Relaxed surfaces of Ba6TiTlRu4O18 (P-3m1)

Miller indices refer to the conventional cell with roughly a = 5.8 Å, c = 15.7 Å. A slab's termination, or an adsorbate's site, needn't be the most stable one. Unless it was free, the lattice is the bulk crystal's, which may come from another functional.

A (01-11) slab (36 Ba, 108 O, 24 Ru, 6 Ti and 6 Tl atoms), relaxed in r2SCAN+rVV10 with the first 60 atoms held:
180
Lattice="5.7404 0 0 0 32.5568 0 0 0 29.0575" pbc="T T F"
Ba 2.87 8.936 12.634
O 0 9.073 12.646
Ba 0 25.215 12.634
O 2.87 25.352 12.646
Ti 0 3.036 12.786
Ti 2.87 19.315 12.786
O 2.87 13.278 12.926
Ba 0 13.415 12.938
O 0 29.557 12.926
Ba 2.87 29.693 12.938
O 1.423 2.235 13.906
O 4.317 2.235 13.906
Ba 2.87 15.898 13.882
O 1.447 18.513 13.906
O 4.293 18.513 13.906
Ba 0 32.176 13.882
O 0 4.591 14.013
Ba 2.87 4.78 13.967
O 0 16.079 13.962
O 2.87 20.869 14.013
Ba 0 21.059 13.967
O 2.87 32.357 13.962
O 1.321 7.092 14.165
O 4.419 7.092 14.165
O 1.549 23.37 14.165
O 4.192 23.37 14.165
Ru 0 8.692 14.453
Ru 2.87 24.97 14.453
O 1.389 9.808 14.937
O 4.351 9.808 14.937
O 1.481 26.087 14.937
O 4.259 26.087 14.937
Ru 2.87 1.475 15.027
Ru 0 17.753 15.027
Tl 2.87 11.935 15.153
Tl 0 28.213 15.153
Ru 0 6.117 15.278
Ru 2.87 22.395 15.278
O 1.389 14.061 15.369
O 4.351 14.061 15.369
O 1.481 30.34 15.369
O 4.259 30.34 15.369
Ru 0 15.178 15.853
Ru 2.87 31.456 15.853
O 1.549 0.499 16.141
O 4.192 0.499 16.141
O 1.321 16.778 16.141
O 4.419 16.778 16.141
Ba 0 2.811 16.339
O 2.87 3 16.292
O 0 7.791 16.344
Ba 2.87 19.089 16.339
O 0 19.279 16.292
O 2.87 24.069 16.344
O 1.447 5.356 16.4
O 4.293 5.356 16.4
Ba 2.87 7.972 16.424
O 1.423 21.635 16.4
O 4.317 21.635 16.4
Ba 0 24.25 16.424
O 2.87 7.973 7.982
O 0 24.251 7.982
Ba 0 7.891 8.148
Ba 2.87 24.169 8.148
Ti 2.87 1.598 8.422
Ti 0 17.877 8.422
O 0 10.416 8.463
O 2.87 26.695 8.464
Ba 2.87 10.588 8.863
Ba 0 26.866 8.863
O 1.42 0.778 9.034
O 4.321 0.778 9.034
O 1.45 17.056 9.033
O 4.29 17.056 9.033
O 2.87 3.208 9.172
O 2.87 14.575 9.202
O 0 19.487 9.172
O 0 30.854 9.202
Ba 0 14.286 9.273
Ba 2.87 30.564 9.273
Ba 0 3.457 9.403
O 1.519 5.748 9.423
O 4.221 5.748 9.423
Ba 2.87 19.735 9.403
O 1.351 22.026 9.423
O 4.389 22.026 9.423
Ru 2.87 7.246 9.711
Ru 0 23.524 9.711
Ru 2.87 16.209 10.221
Ru 0 32.488 10.221
O 1.53 8.477 10.266
O 4.211 8.477 10.266
O 1.34 24.755 10.266
O 4.4 24.755 10.266
Ru 2.87 4.752 10.527
O 1.494 12.477 10.54
O 4.247 12.477 10.54
Ru 0 21.03 10.527
O 1.376 28.756 10.54
O 4.364 28.756 10.54
Tl 0 10.517 10.718
Tl 2.87 26.795 10.718
Ru 2.87 13.642 11.087
Ru 0 29.92 11.087
O 1.52 15.197 11.344
O 4.221 15.197 11.344
O 1.35 31.476 11.344
O 4.39 31.476 11.344
O 0 1.484 11.485
O 2.87 17.762 11.485
O 1.416 3.87 11.641
O 4.324 3.87 11.641
O 2.87 6.402 11.621
O 1.454 20.148 11.641
O 4.287 20.148 11.641
O 0 22.68 11.621
Ba 2.87 1.28 11.718
Ba 0 6.501 11.73
Ba 0 17.558 11.717
Ba 2.87 22.78 11.73
Ba 0 10.701 17.353
O 2.87 11.145 17.377
Ba 2.87 26.979 17.353
O 0 27.423 17.377
Ti 2.87 4.592 17.591
O 0 14.68 17.627
Ti 0 20.87 17.591
O 2.87 30.959 17.627
Ba 2.87 13.98 18.076
Ba 0 30.258 18.076
Ba 2.87 1.003 18.631
O 0 1.249 18.615
O 2.87 6.243 18.624
Ba 0 17.281 18.631
O 2.87 17.527 18.615
O 0 22.521 18.624
O 1.473 3.812 18.653
O 4.267 3.812 18.653
Ba 0 6.365 18.746
O 1.397 20.09 18.653
O 4.343 20.09 18.653
Ba 2.87 22.644 18.746
O 1.542 9 18.788
O 4.199 9 18.788
O 1.329 25.278 18.788
O 4.412 25.278 18.788
Ru 2.87 10.595 19.193
Ru 0 26.874 19.194
O 1.449 11.735 19.583
O 4.292 11.735 19.583
O 1.422 28.013 19.583
O 4.319 28.013 19.583
Ru 0 3.009 19.832
Ru 2.87 19.287 19.832
Ru 2.87 7.902 19.944
Ru 0 24.18 19.944
O 1.549 15.479 20.071
O 4.191 15.479 20.071
O 1.321 31.758 20.071
O 4.419 31.758 20.071
Ru 0 0.435 20.296
Ru 2.87 16.713 20.296
O 1.302 1.976 20.765
O 4.438 1.976 20.765
O 1.568 18.255 20.765
O 4.172 18.255 20.765
O 0 4.474 20.885
O 1.5 7.101 20.875
O 4.24 7.101 20.875
Ba 0 9.471 20.948
O 2.87 9.564 20.949
Tl 0 13.509 20.853
O 2.87 20.753 20.885
O 1.37 23.38 20.876
O 4.37 23.38 20.876
Ba 2.87 25.749 20.948
O 0 25.842 20.949
Tl 2.87 29.788 20.853
Ba 2.87 4.654 21
Ba 0 20.933 21
